Relaxed structures from a DFT study of the gas-phase oxidative addition Pt(CH3)2(cod) + HCl → PtH(CH3)2(cod)Cl; cod: 1,5-cyclooctadiene

They can include metastable forms and fragments. Learned potentials proposed many of the starting structures.

A free molecule (10 C, 1 Cl, 19 H and 1 Pt atoms, singlet), relaxed in ωB97X-D3(BJ):
31
pbc="F F F"
Pt -0.526 0.574 -0.723
C -2.394 0.547 -1.567
H -2.316 0.886 -2.608
H -3.108 1.18 -1.022
H -2.75 -0.495 -1.568
C -0.28 2.399 -1.619
H 0.553 2.935 -1.138
H -0.038 2.215 -2.674
H -1.184 3.02 -1.55
C 1.17 0.89 0.925
H 1.165 1.982 0.981
C 1.766 0.309 -0.162
H 2.202 0.964 -0.922
C 2.1 -1.159 -0.3
H 2.284 -1.345 -1.365
H 3.048 -1.356 0.233
C 1.019 -2.143 0.195
H 1.175 -2.386 1.257
H 1.151 -3.088 -0.353
C -0.424 -1.705 0.013
H -0.971 -2.163 -0.815
C -1.144 -0.991 0.934
H -2.232 -0.965 0.817
C -0.619 -0.442 2.244
H -0.665 -1.237 3.01
H -1.314 0.343 2.576
C 0.81 0.138 2.196
H 0.93 0.824 3.049
H 1.55 -0.66 2.349
Cl 0.227 -0.498 -2.782
H -1.187 1.429 0.388
